Relaxed point defects in SrLu2Se4 (Pnma)

Each is one defect in a periodic cell, named by the atoms that it adds and removes. Nearby atoms may have rearranged, and its site needn't be the most stable one. Unless it was free, the lattice is the bulk crystal's, which may come from another functional.

Se in place of one Sr atom (Lu24Se49Sr11, charge -2), loosely relaxed in r2SCAN+rVV10:
84
Lattice="0 -12.1406 0 -12.4088 0 0 0 0 -14.6516" pbc="T T T"
Se -4.729 -11.187 -14.164
Se -4.648 -3.083 -14.207
Se -4.724 -7.084 -14.143
Se -1.135 -11.187 -13.604
Se -1.128 -7.071 -13.574
Se -1.151 -3.075 -13.567
Lu -7.267 -3.072 -13.26
Lu -7.31 -11.185 -13.204
Lu -7.31 -7.091 -13.213
Lu -11.713 -9.139 -13.081
Lu -11.682 -5.079 -13.061
Lu -11.693 -1.04 -13.077
Sr -3.233 -1.039 -12.251
Se -9.927 -11.156 -12.21
Sr -3.235 -9.142 -12.247
Se -9.926 -7.11 -12.207
Sr -3.233 -5.091 -12.224
Se -9.891 -3.061 -12.227
Se -6.614 -9.132 -11.501
Se -6.602 -5.072 -11.502
Se -6.602 -1.061 -11.498
Se -0.382 -9.132 -10.531
Se -0.36 -5.071 -10.513
Se -0.37 -1.018 -10.527
Se -3.689 -11.15 -9.835
Sr -9.455 -9.129 -9.794
Se -3.675 -7.107 -9.805
Sr -9.445 -5.082 -9.81
Se -3.675 -3.055 -9.819
Sr -9.442 -1.036 -9.804
Lu -5.475 -9.131 -8.959
Lu -5.46 -5.073 -8.975
Lu -5.462 -1.028 -8.95
Lu -1.017 -7.11 -8.769
Lu -1.033 -3.024 -8.775
Lu -1.071 -11.148 -8.74
Se -7.347 -11.155 -8.45
Se -7.347 -7.083 -8.489
Se -7.341 -3.063 -8.476
Se -10.825 -11.153 -7.846
Se -10.802 -7.094 -7.821
Se -10.797 -3.067 -7.847
Se -1.544 -9.111 -6.936
Se -1.563 -5.05 -6.917
Se -1.549 -1.029 -6.935
Se -5.063 -9.094 -6.275
Se -5.045 -1.035 -6.259
Se -5.054 -5.056 -6.249
Lu -11.338 -5.056 -5.963
Lu -11.354 -1.045 -5.971
Lu -11.36 -9.154 -5.939
Lu -6.923 -7.115 -5.762
Lu -6.824 -11.138 -5.711
Lu -6.908 -3.022 -5.748
Sr -2.995 -7.091 -5.058
Se -8.694 -1.041 -4.964
Se -8.701 -9.117 -4.948
Se -8.706 -5.064 -4.93
Sr -2.939 -2.874 -4.885
Se -11.76 -11.221 -4.194
Se -11.922 -7.058 -4.23
Se -12.041 -3.054 -4.205
Se -2.207 -9.585 -3.574
Se -5.841 -7.135 -3.17
Se -5.859 -3.077 -3.164
Se -5.968 -11.157 -3.098
Sr -9.151 -11.171 -2.503
Sr -9.173 -7.103 -2.519
Se -2.535 -5.121 -2.534
Sr -9.184 -3.043 -2.509
Se -2.559 -1.094 -2.326
Lu -0.807 -11.136 -1.801
Lu -0.706 -7.127 -1.744
Lu -0.756 -3.063 -1.653
Lu -5.413 -9.16 -1.38
Lu -5.153 -5.101 -1.444
Lu -5.187 -1.041 -1.439
Se -2.699 -8.939 -1.346
Se -11.291 -9.144 -1.168
Se -11.294 -1.042 -1.156
Se -11.268 -5.091 -1.141
Se -7.798 -5.091 -0.485
Se -7.937 -9.121 -0.379
Se -7.828 -1.061 -0.442

Se in place of one Sr atom (Lu24Se49Sr11, charge -4), loosely relaxed in r2SCAN+rVV10:
84
Lattice="0 -12.1406 0 -12.4088 0 0 0 0 -14.6516" pbc="T T T"
Se -4.652 -11.191 -14.262
Se -4.674 -7.042 -14.17
Se -4.637 -3.042 -14.23
Se -1.127 -11.133 -13.642
Se -1.096 -3.056 -13.511
Se -1.011 -6.969 -13.402
Lu -7.254 -11.136 -13.314
Lu -7.237 -7.095 -13.284
Lu -7.223 -3.05 -13.261
Lu -11.669 -9.112 -13.068
Lu -11.671 -0.979 -13.094
Lu -11.603 -5.013 -12.97
Sr -3.202 -9.095 -12.4
Sr -3.238 -5.054 -12.257
Sr -3.205 -1.008 -12.293
Se -9.873 -11.124 -12.224
Se -9.851 -7.09 -12.199
Se -9.842 -2.992 -12.18
Se -6.574 -9.13 -11.553
Se -6.589 -5.064 -11.508
Se -6.554 -1.006 -11.537
Se -0.344 -9.113 -10.51
Se -0.347 -1.009 -10.514
Se -0.303 -5.037 -10.444
Se -3.672 -11.127 -9.877
Se -3.667 -7.086 -9.859
Sr -9.445 -9.11 -9.794
Sr -9.437 -5.057 -9.783
Se -3.66 -3.037 -9.831
Sr -9.443 -1.005 -9.784
Lu -5.462 -9.111 -9.018
Lu -5.449 -5.063 -8.984
Lu -5.457 -1.009 -8.981
Lu -1.073 -11.132 -8.74
Lu -1.052 -7.085 -8.74
Lu -1.034 -3.026 -8.724
Se -7.342 -11.137 -8.472
Se -7.349 -7.073 -8.513
Se -7.346 -3.046 -8.518
Se -10.83 -11.134 -7.823
Se -10.817 -7.074 -7.804
Se -10.81 -3.048 -7.792
Se -1.561 -9.1 -6.952
Se -1.593 -5.07 -6.871
Se -1.587 -1.018 -6.928
Se -5.098 -9.09 -6.345
Se -5.046 -5.064 -6.269
Se -5.075 -1.058 -6.283
Lu -11.387 -9.119 -5.94
Lu -11.391 -5.071 -5.921
Lu -11.41 -1.003 -5.936
Lu -6.884 -7.1 -5.77
Lu -6.921 -3.045 -5.781
Lu -6.833 -11.144 -5.692
Se -8.732 -9.087 -4.996
Se -8.762 -1.059 -5.032
Se -8.733 -5.082 -4.924
Sr -2.945 -2.928 -4.842
Sr -2.882 -7.69 -4.525
Se -11.974 -11.124 -4.201
Se -12.023 -7.108 -4.152
Se -12.019 -3.044 -4.182
Se -3.335 -10.608 -3.676
Se -5.807 -7.128 -3.195
Se -5.857 -3.102 -3.199
Se -6.48 -11.291 -3.037
Sr -9.392 -11.131 -2.471
Sr -9.1 -7.13 -2.496
Se -2.448 -5.081 -2.474
Sr -9.125 -2.992 -2.52
Se -2.536 -1.323 -2.169
Lu -1.198 -11.001 -1.96
Lu -5.023 -9.355 -1.729
Lu -0.648 -3.078 -1.596
Lu -0.527 -6.932 -1.512
Lu -5.178 -1.01 -1.544
Se -2.454 -8.606 -1.417
Lu -5.076 -5.11 -1.444
Se -11.333 -0.979 -1.161
Se -11.27 -9.1 -1.135
Se -11.078 -4.981 -1.034
Se -7.721 -9.107 -0.499
Se -7.725 -5.068 -0.509
Se -7.833 -1.074 -0.425

Se in place of one Sr atom (Lu24Se49Sr11, charge -1, atomic moments summing to 0.7 μB), relaxed in r2SCAN+rVV10:
84
Lattice="0 -12.1406 0 -12.4088 0 0 0 0 -14.6516" pbc="T T T"
Se -4.686 -11.163 -14.187
Se -4.657 -7.12 -14.201
Se -4.642 -3.077 -14.202
Se -1.139 -11.166 -13.598
Se -1.136 -7.082 -13.579
Se -1.136 -3.068 -13.56
Lu -7.278 -11.181 -13.195
Lu -7.271 -7.087 -13.211
Lu -7.255 -3.072 -13.247
Lu -11.682 -9.139 -13.091
Lu -11.682 -1.03 -13.066
Lu -11.67 -5.061 -13.023
Se -9.905 -11.152 -12.215
Sr -3.231 -9.142 -12.228
Se -9.902 -7.102 -12.218
Sr -3.24 -5.082 -12.221
Se -9.882 -3.053 -12.221
Sr -3.233 -1.04 -12.239
Se -6.591 -9.126 -11.502
Se -6.566 -5.076 -11.502
Se -6.585 -1.058 -11.494
Se -0.366 -9.127 -10.548
Se -0.359 -5.058 -10.509
Se -0.364 -1.024 -10.527
Se -3.688 -11.153 -9.829
Sr -9.444 -9.124 -9.8
Se -3.676 -7.097 -9.811
Sr -9.428 -5.075 -9.8
Se -3.679 -3.054 -9.807
Sr -9.439 -1.034 -9.796
Lu -5.461 -9.125 -8.958
Lu -5.453 -5.074 -8.952
Lu -5.459 -1.026 -8.938
Lu -1.068 -11.144 -8.763
Lu -1.033 -7.102 -8.793
Lu -1.052 -3.021 -8.76
Se -7.343 -11.144 -8.451
Se -7.342 -7.088 -8.477
Se -7.347 -3.064 -8.473
Se -10.826 -11.152 -7.834
Se -10.81 -7.075 -7.821
Se -10.817 -3.068 -7.818
Se -1.552 -9.105 -6.99
Se -1.592 -5.064 -6.912
Se -1.581 -1.012 -6.928
Se -5.069 -9.096 -6.263
Se -5.065 -5.06 -6.219
Se -5.08 -1.041 -6.238
Lu -11.369 -9.115 -5.995
Lu -11.4 -1.049 -5.982
Lu -11.385 -5.068 -5.94
Lu -6.851 -11.133 -5.715
Lu -6.927 -7.108 -5.748
Lu -6.944 -3.027 -5.741
Sr -2.945 -7.161 -4.967
Se -8.73 -9.117 -4.932
Se -8.746 -5.077 -4.909
Sr -2.957 -2.896 -4.885
Se -8.748 -1.001 -4.929
Se -11.886 -11.142 -4.194
Se -12.072 -7.117 -4.214
Se -12.043 -3.045 -4.196
Se -2.431 -10.022 -3.818
Se -5.837 -7.133 -3.164
Se -5.873 -3.07 -3.165
Se -5.938 -11.152 -3.108
Sr -9.151 -11.143 -2.472
Sr -9.149 -7.104 -2.503
Se -2.513 -5.089 -2.495
Sr -9.144 -3.027 -2.499
Se -2.562 -1.14 -2.296
Lu -0.813 -11.211 -1.747
Se -2.606 -8.942 -1.72
Lu -0.602 -6.958 -1.639
Lu -0.737 -3.046 -1.642
Lu -5.39 -9.158 -1.378
Lu -5.147 -5.089 -1.445
Lu -5.192 -1.043 -1.429
Se -11.309 -9.125 -1.189
Se -11.272 -1.024 -1.151
Se -11.187 -5.02 -1.104
Se -7.772 -5.094 -0.472
Se -7.915 -9.117 -0.379
Se -7.817 -1.048 -0.433

Se in place of one Sr atom (Lu24Se49Sr11, charge -3, atomic moments summing to 0.6 μB), relaxed in r2SCAN+rVV10:
84
Lattice="0 -12.1406 0 -12.4088 0 0 0 0 -14.6516" pbc="T T T"
Se -4.649 -11.196 -14.251
Se -4.679 -7.087 -14.184
Se -4.641 -3.074 -14.207
Se -1.124 -11.143 -13.627
Se -1.048 -6.999 -13.475
Se -1.118 -3.054 -13.536
Lu -7.254 -11.149 -13.283
Lu -7.25 -7.115 -13.274
Lu -7.244 -3.076 -13.24
Lu -11.671 -9.116 -13.082
Lu -11.671 -0.997 -13.088
Lu -11.63 -5.029 -12.985
Sr -3.211 -9.119 -12.337
Sr -3.211 -1.024 -12.268
Se -9.882 -11.132 -12.227
Se -9.867 -7.096 -12.21
Sr -3.239 -5.08 -12.242
Se -9.86 -3.016 -12.183
Se -6.576 -9.138 -11.539
Se -6.585 -5.09 -11.505
Se -6.561 -1.03 -11.526
Se -0.354 -9.126 -10.528
Se -0.334 -5.053 -10.467
Se -0.354 -1.013 -10.522
Se -3.679 -11.139 -9.861
Sr -9.449 -9.121 -9.798
Se -3.671 -7.104 -9.841
Sr -9.438 -5.073 -9.786
Se -3.67 -3.056 -9.823
Sr -9.444 -1.018 -9.788
Lu -5.468 -9.125 -8.994
Lu -5.452 -5.081 -8.975
Lu -5.454 -1.021 -8.966
Lu -1.045 -7.108 -8.756
Lu -1.074 -11.137 -8.742
Lu -1.04 -3.025 -8.744
Se -7.348 -11.152 -8.477
Se -7.351 -7.087 -8.502
Se -7.34 -3.062 -8.5
Se -10.832 -11.142 -7.825
Se -10.817 -7.089 -7.806
Se -10.816 -3.059 -7.804
Se -1.568 -9.105 -6.954
Se -1.591 -5.079 -6.885
Se -1.584 -1.025 -6.931
Se -5.103 -9.118 -6.314
Se -5.073 -1.054 -6.265
Se -5.046 -5.09 -6.249
Lu -11.399 -9.139 -5.942
Lu -11.38 -5.073 -5.935
Lu -11.407 -1.013 -5.941
Lu -6.909 -7.128 -5.768
Lu -6.92 -3.051 -5.764
Lu -6.871 -11.159 -5.712
Se -8.737 -9.109 -4.967
Se -8.755 -1.066 -5.005
Se -8.733 -5.09 -4.923
Sr -2.952 -2.926 -4.87
Sr -2.925 -7.374 -4.733
Se -11.923 -11.145 -4.188
Se -12.043 -7.108 -4.179
Se -12.032 -3.05 -4.192
Se -3.118 -10.21 -3.591
Se -5.818 -7.118 -3.196
Se -5.87 -3.114 -3.182
Se -6.277 -11.3 -3.082
Sr -9.28 -11.145 -2.484
Sr -9.097 -7.123 -2.495
Se -2.466 -5.054 -2.471
Sr -9.144 -3.004 -2.517
Se -2.579 -1.205 -2.275
Lu -1.033 -11.031 -1.88
Lu -5.07 -9.282 -1.645
Lu -0.513 -6.909 -1.572
Lu -0.702 -3.011 -1.623
Lu -5.22 -1.07 -1.465
Se -2.448 -8.659 -1.435
Lu -5.101 -5.117 -1.438
Se -11.249 -9.095 -1.153
Se -11.331 -0.955 -1.164
Se -11.118 -4.95 -1.054
Se -7.737 -9.127 -0.492
Se -7.745 -5.083 -0.494
Se -7.852 -1.082 -0.413

Se in place of one Lu atom (Lu23Se49Sr12, charge +1), loosely relaxed in r2SCAN+rVV10:
84
Lattice="0 -12.1406 0 -12.4088 0 0 0 0 -14.6516" pbc="T T T"
Se -4.62 -7.081 -14.207
Se -4.619 -3.041 -14.206
Se -4.704 -11.13 -14.078
Se -1.156 -11.128 -13.556
Se -1.117 -7.086 -13.537
Se -1.115 -3.028 -13.537
Lu -7.257 -7.069 -13.265
Lu -7.253 -3.05 -13.261
Se -7.12 -11.13 -13.127
Lu -11.633 -9.102 -13.044
Lu -11.649 -5.058 -13.041
Lu -11.627 -1.011 -13.045
Se -9.808 -11.128 -12.214
Sr -3.173 -9.086 -12.193
Se -9.865 -7.078 -12.201
Sr -3.219 -5.061 -12.222
Se -9.864 -3.039 -12.2
Sr -3.169 -1.035 -12.195
Se -6.592 -9.177 -11.529
Se -6.548 -5.06 -11.514
Se -6.588 -0.939 -11.536
Se -0.326 -9.113 -10.494
Se -0.352 -5.058 -10.497
Se -0.323 -1.004 -10.494
Se -3.658 -11.127 -9.793
Sr -9.464 -9.111 -9.756
Se -3.676 -7.099 -9.792
Sr -9.438 -5.06 -9.769
Se -3.676 -3.017 -9.795
Sr -9.465 -1.005 -9.754
Lu -5.446 -5.054 -8.966
Lu -5.43 -9.134 -8.908
Lu -5.428 -0.974 -8.911
Lu -1.019 -11.129 -8.751
Lu -1.026 -7.082 -8.763
Lu -1.025 -3.035 -8.763
Se -7.314 -7.109 -8.49
Se -7.318 -3.003 -8.489
Se -7.331 -11.127 -8.429
Se -10.819 -11.129 -7.757
Se -10.82 -7.08 -7.767
Se -10.82 -3.039 -7.769
Se -1.594 -9.104 -6.897
Se -1.607 -5.058 -6.905
Se -1.593 -1.012 -6.898
Se -5.075 -9.105 -6.19
Se -5.096 -5.059 -6.218
Se -5.073 -1.014 -6.193
Lu -11.386 -9.103 -5.899
Lu -11.401 -5.058 -5.908
Lu -11.385 -1.015 -5.899
Lu -6.958 -11.129 -5.68
Lu -6.976 -7.083 -5.721
Lu -6.973 -3.033 -5.723
Sr -2.962 -11.129 -4.876
Se -8.75 -9.109 -4.873
Sr -2.972 -7.082 -4.891
Se -8.761 -5.058 -4.899
Sr -2.969 -3.035 -4.891
Se -8.749 -1.008 -4.873
Se -12.068 -11.13 -4.175
Se -12.081 -7.081 -4.171
Se -12.08 -3.036 -4.171
Se -5.902 -7.089 -3.151
Se -5.85 -11.132 -3.138
Se -5.903 -3.033 -3.149
Sr -9.209 -7.081 -2.467
Se -2.545 -5.06 -2.46
Sr -9.198 -3.036 -2.469
Sr -9.164 -11.128 -2.418
Se -2.556 -9.117 -2.417
Se -2.555 -1.003 -2.416
Lu -0.734 -11.131 -1.637
Lu -0.755 -7.085 -1.621
Lu -0.752 -3.038 -1.621
Lu -5.194 -9.079 -1.432
Lu -5.164 -5.06 -1.432
Lu -5.192 -1.04 -1.431
Se -11.265 -9.104 -1.126
Se -11.281 -5.061 -1.13
Se -11.264 -1.016 -1.129
Se -7.804 -5.058 -0.46
Se -7.764 -9.172 -0.362
Se -7.764 -0.944 -0.357

Se in place of one Lu atom (Lu23Se49Sr12, charge -1), loosely relaxed in r2SCAN+rVV10:
84
Lattice="0 -12.1406 0 -12.4088 0 0 0 0 -14.6516" pbc="T T T"
Se -4.6 -11.124 -14.195
Se -4.607 -7.09 -14.223
Se -4.602 -3.026 -14.246
Se -1.106 -11.122 -13.52
Se -1.109 -7.083 -13.507
Se -1.113 -3.032 -13.498
Lu -7.205 -3.055 -13.261
Lu -7.216 -11.116 -13.237
Lu -7.199 -7.108 -13.209
Lu -11.63 -9.105 -13.029
Lu -11.644 -5.058 -12.996
Lu -11.635 -1.005 -13.022
Sr -3.244 -5.058 -12.262
Sr -3.21 -1.006 -12.262
Se -9.846 -11.128 -12.178
Sr -3.229 -9.105 -12.233
Se -9.847 -7.08 -12.186
Se -9.843 -3.033 -12.201
Se -6.507 -1.036 -11.564
Se -6.516 -9.123 -11.456
Se -6.523 -5.062 -11.506
Se -0.301 -9.112 -10.461
Se -0.313 -5.051 -10.456
Se -0.309 -1.008 -10.457
Se -3.608 -11.124 -9.799
Se -3.607 -7.038 -9.825
Sr -9.415 -5.055 -9.757
Se -3.63 -3.046 -9.826
Sr -9.43 -1.024 -9.758
Sr -9.447 -9.082 -9.743
Lu -5.407 -1.04 -9.08
Lu -5.318 -9.015 -8.878
Lu -5.429 -5.063 -8.939
Se -7.216 -11.071 -8.725
Lu -1.001 -11.121 -8.72
Lu -1.001 -7.087 -8.727
Lu -1.025 -3.035 -8.74
Se -7.31 -7.071 -8.461
Se -7.308 -3.051 -8.512
Se -10.804 -7.063 -7.753
Se -10.759 -11.168 -7.703
Se -10.824 -3.007 -7.729
Se -1.539 -9.104 -6.884
Se -1.602 -5.049 -6.89
Se -1.714 -1.018 -6.86
Se -7.374 -12.093 -6.423
Se -5.114 -0.859 -6.306
Se -5.021 -9.012 -6.225
Se -5.128 -4.978 -6.203
Lu -11.378 -5.057 -5.879
Lu -11.305 -9.082 -5.836
Lu -11.456 -1.021 -5.834
Lu -6.958 -7.165 -5.696
Lu -7.087 -2.986 -5.737
Sr -3.015 -7.068 -4.903
Se -8.754 -5.051 -4.874
Sr -3.094 -11.032 -4.838
Se -8.786 -9.014 -4.822
Sr -2.993 -3.074 -4.813
Se -8.953 -1.203 -4.585
Se -12.116 -11.108 -4.165
Se -12.134 -7.052 -4.164
Se -12.155 -3.068 -4.152
Se -5.85 -11.119 -3.184
Se -5.861 -3.017 -3.2
Se -5.853 -7.065 -3.15
Sr -9.036 -11.087 -2.553
Sr -9.195 -7.089 -2.467
Se -2.535 -9.092 -2.412
Se -2.546 -5.056 -2.408
Se -2.538 -1.002 -2.438
Sr -9.199 -3.1 -2.31
Lu -0.733 -11.129 -1.619
Lu -0.756 -7.091 -1.608
Lu -0.763 -3.02 -1.587
Lu -5.196 -9.152 -1.467
Lu -5.199 -0.95 -1.483
Lu -5.184 -5.049 -1.443
Se -11.268 -9.106 -1.113
Se -11.295 -5.067 -1.084
Se -11.274 -1.009 -1.103
Se -7.796 -9.099 -0.42
Se -7.784 -5.093 -0.423
Se -7.796 -1.005 -0.425

Se in place of one Lu atom (Lu23Se49Sr12, charge -3), relaxed in r2SCAN+rVV10:
84
Lattice="0 -12.1406 0 -12.4088 0 0 0 0 -14.6516" pbc="T T T"
Se -4.605 -11.148 -14.153
Se -4.594 -7.11 -14.201
Se -4.597 -3.033 -14.192
Se -1.138 -11.125 -13.564
Se -1.135 -7.066 -13.533
Se -1.134 -3.013 -13.532
Lu -7.215 -11.152 -13.175
Lu -7.205 -7.095 -13.225
Lu -7.202 -3.045 -13.212
Lu -11.684 -9.105 -13.051
Lu -11.677 -5.031 -13.005
Lu -11.666 -0.991 -13.02
Se -9.884 -11.108 -12.208
Sr -3.247 -9.118 -12.19
Se -9.876 -7.061 -12.238
Sr -3.249 -5.035 -12.197
Se -9.865 -3.017 -12.192
Sr -3.29 -1.011 -12.119
Se -6.485 -9.076 -11.502
Se -6.52 -5.078 -11.492
Se -6.515 -1.072 -11.471
Se -0.391 -9.087 -10.504
Se -0.352 -5.03 -10.465
Se -0.36 -0.977 -10.48
Sr -9.557 -8.993 -9.8
Se -3.619 -7.045 -9.809
Sr -9.398 -5.039 -9.771
Se -3.708 -11.135 -9.7
Se -3.69 -3.005 -9.737
Sr -9.432 -0.96 -9.688
Se -7.368 -10.89 -9.011
Lu -5.365 -8.997 -8.867
Lu -5.413 -5.048 -8.888
Lu -1.084 -11.105 -8.71
Lu -1.015 -7.073 -8.72
Lu -1.062 -2.983 -8.72
Lu -5.659 -0.942 -8.714
Se -7.334 -7.062 -8.45
Se -7.332 -3.174 -8.452
Se -10.901 -10.989 -7.833
Se -10.82 -7.022 -7.76
Se -10.815 -3.028 -7.79
Se -7.864 -12.107 -6.996
Se -1.574 -9.073 -6.855
Se -1.561 -5.051 -6.886
Se -1.43 -0.977 -6.835
Se -5.083 -9.081 -6.22
Se -5.09 -5.09 -6.162
Se -4.772 -1.288 -6.203
Lu -11.317 -9.061 -5.851
Lu -11.325 -5.006 -5.865
Lu -11.165 -0.949 -5.932
Lu -6.966 -7.173 -5.69
Lu -6.904 -2.922 -5.69
Sr -3.194 -11.16 -4.928
Sr -3.037 -7.109 -4.903
Se -8.713 -5.055 -4.861
Sr -2.871 -3.098 -4.855
Se -8.802 -9.008 -4.815
Se -8.775 -1.229 -4.592
Se -11.999 -11.128 -4.182
Se -12.126 -7.02 -4.174
Se -12.066 -2.987 -4.175
Se -5.836 -11.152 -3.16
Se -5.845 -7.091 -3.114
Se -5.824 -3.072 -3.11
Sr -8.992 -11.109 -2.595
Sr -9.175 -7.09 -2.47
Se -2.521 -9.129 -2.445
Se -2.518 -5.069 -2.392
Sr -9.163 -3.108 -2.352
Se -2.507 -1.008 -2.428
Lu -0.694 -11.138 -1.673
Lu -0.749 -7.105 -1.63
Lu -0.715 -3.02 -1.627
Lu -5.17 -0.979 -1.451
Lu -5.179 -9.183 -1.45
Lu -5.152 -5.071 -1.403
Se -11.255 -9.1 -1.116
Se -11.279 -5.074 -1.088
Se -11.24 -1.011 -1.096
Se -7.78 -9.127 -0.406
Se -7.77 -5.086 -0.413
Se -7.774 -1.014 -0.4

Se in place of one Lu atom (Lu23Se49Sr12, charge -5), relaxed in r2SCAN+rVV10:
84
Lattice="0 -12.1406 0 -12.4088 0 0 0 0 -14.6516" pbc="T T T"
Se -4.657 -7.122 -14.257
Se -4.654 -11.208 -14.158
Se -4.662 -3.056 -14.215
Se -1.149 -11.202 -13.547
Se -1.168 -7.125 -13.522
Se -1.159 -3.051 -13.526
Lu -7.275 -11.174 -13.201
Lu -7.231 -7.125 -13.194
Lu -7.267 -3.088 -13.213
Lu -11.688 -1.057 -12.99
Lu -11.731 -9.149 -12.943
Lu -11.734 -5.106 -12.931
Sr -3.27 -9.227 -12.317
Sr -3.284 -5.025 -12.328
Se -9.92 -11.172 -12.178
Se -9.911 -7.128 -12.181
Se -9.915 -3.087 -12.17
Sr -3.289 -1.067 -12.138
Se -6.602 -9.156 -11.503
Se -6.619 -5.08 -11.466
Se -6.538 -1.086 -11.522
Se -0.372 -1.055 -10.453
Se -0.446 -9.128 -10.428
Se -3.791 -7.125 -10.434
Se -0.444 -5.138 -10.424
Se -3.66 -11.178 -9.765
Se -3.692 -3.096 -9.766
Sr -9.406 -9.179 -9.695
Sr -9.451 -5.117 -9.706
Sr -9.373 -1.04 -9.714
Lu -5.423 -9.131 -8.842
Lu -5.338 -5.257 -8.84
Lu -5.537 -0.995 -8.848
Lu -1.044 -11.169 -8.672
Lu -1.523 -7.152 -8.653
Lu -1.077 -3.08 -8.705
Se -7.379 -11.185 -8.573
Se -7.438 -7.122 -8.451
Se -7.339 -3.119 -8.48
Se -11.036 -7.121 -7.813
Se -10.837 -3.067 -7.761
Se -10.825 -11.184 -7.743
Se -4.009 -7.23 -7.458
Se -1.549 -5 -6.772
Se -1.567 -1.055 -6.829
Se -1.522 -9.28 -6.722
Se -5.048 -1.169 -6.219
Se -5.477 -9.666 -6.107
Se -5.271 -4.865 -6.027
Lu -11.277 -9.114 -5.869
Lu -11.324 -5.115 -5.89
Lu -6.705 -7.308 -5.771
Lu -11.337 -1.053 -5.838
Lu -7.082 -2.9 -5.732
Sr -3.268 -11.206 -4.905
Se -8.743 -5.098 -4.873
Sr -3.079 -3.063 -4.88
Se -8.794 -8.976 -4.814
Se -8.849 -1.074 -4.766
Sr -2.94 -7.148 -4.739
Se -12.012 -11.151 -4.128
Se -12.127 -7.097 -4.131
Se -12.11 -3.099 -4.138
Se -5.897 -11.19 -3.089
Se -5.811 -7.139 -3.143
Se -5.934 -3.049 -3.098
Sr -9.038 -11.108 -2.634
Sr -9.19 -7.089 -2.508
Sr -9.207 -3.069 -2.484
Se -2.534 -9.175 -2.357
Se -2.552 -1.045 -2.398
Se -2.551 -5.089 -2.35
Lu -0.704 -11.18 -1.648
Lu -0.727 -7.137 -1.586
Lu -0.749 -3.058 -1.622
Lu -5.216 -9.214 -1.434
Lu -5.222 -5.084 -1.438
Lu -5.236 -1.014 -1.434
Se -11.274 -1.06 -1.071
Se -11.272 -9.144 -1.043
Se -11.297 -5.093 -1.038
Se -7.818 -9.135 -0.423
Se -7.824 -5.109 -0.431
Se -7.85 -1.049 -0.408

Se in place of one Lu atom (Lu23Se49Sr12, charge -2, atomic moments summing to 0.7 μB), loosely relaxed in r2SCAN+rVV10:
84
Lattice="0 -12.1406 0 -12.4088 0 0 0 0 -14.6516" pbc="T T T"
Se -4.591 -11.127 -14.192
Se -4.591 -7.096 -14.229
Se -4.591 -3.025 -14.24
Se -1.102 -11.122 -13.543
Se -1.11 -7.082 -13.516
Se -1.108 -3.03 -13.515
Lu -7.201 -11.129 -13.216
Lu -7.179 -7.109 -13.21
Lu -7.18 -3.042 -13.224
Lu -11.63 -9.105 -13.034
Lu -11.641 -5.055 -13.002
Lu -11.628 -1.003 -13.024
Se -9.843 -11.126 -12.185
Sr -3.229 -9.109 -12.222
Se -9.838 -7.079 -12.198
Sr -3.237 -5.059 -12.245
Se -9.836 -3.032 -12.196
Sr -3.218 -1.009 -12.234
Se -6.496 -9.111 -11.47
Se -6.499 -5.073 -11.5
Se -6.47 -1.035 -11.532
Se -0.312 -9.095 -10.481
Se -0.309 -5.051 -10.465
Se -0.309 -0.998 -10.473
Se -3.618 -11.127 -9.787
Sr -9.422 -9.088 -9.752
Se -3.612 -7.063 -9.814
Sr -9.396 -5.058 -9.76
Se -3.62 -3.047 -9.811
Sr -9.382 -1.007 -9.713
Lu -5.401 -1.034 -8.964
Lu -5.353 -9.054 -8.864
Lu -5.406 -5.074 -8.912
Se -7.241 -11.101 -8.72
Lu -1.012 -11.108 -8.733
Lu -1.002 -7.083 -8.726
Lu -1.008 -3.021 -8.744
Se -7.311 -7.079 -8.46
Se -7.29 -3.085 -8.533
Se -10.801 -7.051 -7.76
Se -10.803 -11.102 -7.748
Se -10.794 -3.015 -7.744
Se -1.549 -9.096 -6.881
Se -1.589 -5.043 -6.901
Se -1.592 -0.997 -6.889
Se -7.819 -0.007 -6.473
Se -4.974 -1.061 -6.273
Se -5.045 -9.013 -6.214
Se -5.141 -4.994 -6.186
Lu -11.355 -5.042 -5.87
Lu -11.386 -1.002 -5.869
Lu -11.309 -9.063 -5.843
Lu -7.06 -2.858 -5.763
Lu -6.972 -7.14 -5.69
Sr -3.167 -11.087 -4.899
Sr -3.026 -7.063 -4.918
Se -8.742 -5.021 -4.87
Sr -3.01 -3.043 -4.875
Se -8.802 -8.98 -4.8
Se -8.978 -1.228 -4.495
Se -12.085 -11.103 -4.181
Se -12.142 -7.038 -4.169
Se -12.175 -3.048 -4.178
Se -5.872 -11.125 -3.185
Se -5.88 -3.027 -3.17
Se -5.861 -7.07 -3.136
Sr -9.034 -11.069 -2.543
Sr -9.192 -7.069 -2.464
Se -2.54 -9.104 -2.443
Se -2.549 -5.053 -2.421
Se -2.542 -0.998 -2.443
Sr -9.176 -3.123 -2.274
Lu -0.731 -11.13 -1.654
Lu -0.771 -7.093 -1.62
Lu -0.765 -3.016 -1.619
Lu -5.195 -9.164 -1.471
Lu -5.203 -0.952 -1.485
Lu -5.179 -5.046 -1.441
Se -11.272 -9.099 -1.119
Se -11.301 -5.067 -1.092
Se -11.271 -1.01 -1.11
Se -7.79 -9.102 -0.409
Se -7.774 -5.089 -0.396
Se -7.791 -1.009 -0.404
